Relaxed surfaces of RhPtSb2 (P-3m1)

Miller indices refer to the conventional cell with roughly a = 4.1 Å, c = 5.6 Å. A slab's termination, or an adsorbate's site, needn't be the most stable one. Unless it was free, the lattice is the bulk crystal's, which may come from another functional.

A (10-10) slab (3 Pt, 3 Rh and 6 Sb atoms), relaxed in RPBE:
12
Lattice="4.1361 0 0 0 5.6209 0 0 0 23.892" pbc="T T F"
Sb 0 4.174 7.331
Pt 2.068 2.764 8.528
Rh 2.068 5.536 8.518
Sb 0 1.314 9.49
Sb 2.068 4.271 10.811
Rh 0 0 11.946
Pt 0 2.81 11.946
Sb 2.068 1.35 13.081
Sb 0 4.307 14.402
Rh 2.068 0.085 15.374
Pt 2.068 2.857 15.363
Sb 0 1.447 16.561

A (10-10) slab with C added as an adsorbate (1 C, 6 Pt, 6 Rh and 12 Sb atoms), relaxed in RPBE with the first 16 atoms held:
25
Lattice="4.1361 5.6209 0 -4.1361 5.6209 0 0 0 23.892" pbc="T T F"
Sb 0 4.174 6.081
Sb 0 9.795 6.081
Rh -2.068 5.536 7.268
Rh 2.068 5.536 7.268
Pt -2.068 8.385 7.278
Pt 2.068 8.385 7.278
Sb 0 1.314 8.24
Sb 0 6.935 8.24
Sb -2.068 4.271 9.561
Sb 2.068 4.271 9.561
Rh 0 0 10.696
Pt 0 2.81 10.696
Rh 0 5.621 10.696
Pt 0 8.431 10.696
Sb -2.068 6.971 11.831
Sb 2.068 6.971 11.831
Sb 0 4.243 13.01
Sb 0 10.114 13.192
Pt -2.052 2.965 14.136
Pt 2.052 2.965 14.136
Rh -1.814 5.8 14.356
Rh 1.814 5.799 14.355
C 0 5.884 14.922
Sb 0 1.454 15.285
Sb 0 7.917 15.779

A (10-10) slab with C added as an adsorbate (1 C, 6 Pt, 6 Rh and 12 Sb atoms), relaxed in RPBE with the first 16 atoms held:
25
Lattice="4.1361 5.6209 0 -4.1361 5.6209 0 0 0 23.892" pbc="T T F"
Sb 0 4.174 6.081
Sb 0 9.795 6.081
Rh -2.068 5.536 7.268
Rh 2.068 5.536 7.268
Pt -2.068 8.385 7.278
Pt 2.068 8.385 7.278
Sb 0 1.314 8.24
Sb 0 6.935 8.24
Sb -2.068 4.271 9.561
Sb 2.068 4.271 9.561
Rh 0 0 10.696
Pt 0 2.81 10.696
Rh 0 5.621 10.696
Pt 0 8.431 10.696
Sb -2.068 6.971 11.831
Sb 2.068 6.971 11.831
Sb -0.013 4.289 13.126
Sb 0.012 9.91 13.126
Pt -2.068 2.828 14.136
Rh 2.068 5.639 14.104
Pt 2.067 2.843 14.158
Rh -2.068 5.673 14.174
Sb -0.21 1.359 15.643
C -2.067 7.03 15.583
Sb 0.212 6.979 15.644

A (10-10) slab (6 Pt, 6 Rh and 12 Sb atoms), relaxed in RPBE with the first 16 atoms held:
24
Lattice="4.1361 5.6209 0 -4.1361 5.6209 0 0 0 23.892" pbc="T T F"
Sb 0 4.174 6.081
Sb 0 9.795 6.081
Rh -2.068 5.536 7.268
Rh 2.068 5.536 7.268
Pt -2.068 8.385 7.278
Pt 2.068 8.385 7.278
Sb 0 1.314 8.24
Sb 0 6.935 8.24
Sb -2.068 4.271 9.561
Sb 2.068 4.271 9.561
Rh 0 0 10.696
Pt 0 2.81 10.696
Rh 0 5.621 10.696
Pt 0 8.431 10.696
Sb -2.068 6.971 11.831
Sb 2.068 6.971 11.831
Sb 0 4.32 13.146
Sb 0 9.951 13.15
Pt -2.07 2.87 14.112
Pt 2.07 2.87 14.112
Rh -2.062 5.718 14.135
Rh 2.063 5.718 14.135
Sb 0 1.462 15.309
Sb 0 7.092 15.316

A (10-10) slab with CH3 added as an adsorbate (1 C, 3 H, 6 Pt, 6 Rh and 12 Sb atoms), relaxed in RPBE with the first 16 atoms held:
28
Lattice="4.1361 5.6209 0 -4.1361 5.6209 0 0 0 23.892" pbc="T T F"
Sb 0 4.174 6.081
Sb 0 9.795 6.081
Rh -2.068 5.536 7.268
Rh 2.068 5.536 7.268
Pt -2.068 8.385 7.278
Pt 2.068 8.385 7.278
Sb 0 1.314 8.24
Sb 0 6.935 8.24
Sb -2.068 4.271 9.561
Sb 2.068 4.271 9.561
Rh 0 0 10.696
Pt 0 2.81 10.696
Rh 0 5.621 10.696
Pt 0 8.431 10.696
Sb -2.068 6.971 11.831
Sb 2.068 6.971 11.831
Sb 0 4.367 13.134
Sb 0 9.889 13.111
Pt -2.076 2.884 14.145
Pt 2.076 2.885 14.144
Rh -2.07 5.708 14.161
Rh 2.07 5.71 14.162
Sb 0.002 1.469 15.208
Sb 0 7.078 15.312
C 0.008 1.733 17.393
H -0.233 2.779 17.612
H -0.748 1.065 17.82
H 1.008 1.48 17.761

A (10-10) slab with CH3 added as an adsorbate (1 C, 3 H, 6 Pt, 6 Rh and 12 Sb atoms), relaxed in RPBE with the first 16 atoms held:
28
Lattice="4.1361 5.6209 0 -4.1361 5.6209 0 0 0 23.892" pbc="T T F"
Sb 0 4.174 6.081
Sb 0 9.795 6.081
Rh -2.068 5.536 7.268
Rh 2.068 5.536 7.268
Pt -2.068 8.385 7.278
Pt 2.068 8.385 7.278
Sb 0 1.314 8.24
Sb 0 6.935 8.24
Sb -2.068 4.271 9.561
Sb 2.068 4.271 9.561
Rh 0 0 10.696
Pt 0 2.81 10.696
Rh 0 5.621 10.696
Pt 0 8.431 10.696
Sb -2.068 6.971 11.831
Sb 2.068 6.971 11.831
Sb 0.007 4.176 13.131
Sb -0.006 9.797 13.131
Rh -2.067 5.597 14.01
Rh 2.068 5.592 14.083
Pt -2.067 8.367 14.156
Pt 2.069 8.388 14.339
Sb 0.033 1.233 15.307
Sb -0.032 6.855 15.307
C -2.065 3.487 16.413
H -2.958 4.089 16.606
H -1.168 4.085 16.606
H 2.069 8.243 17.09
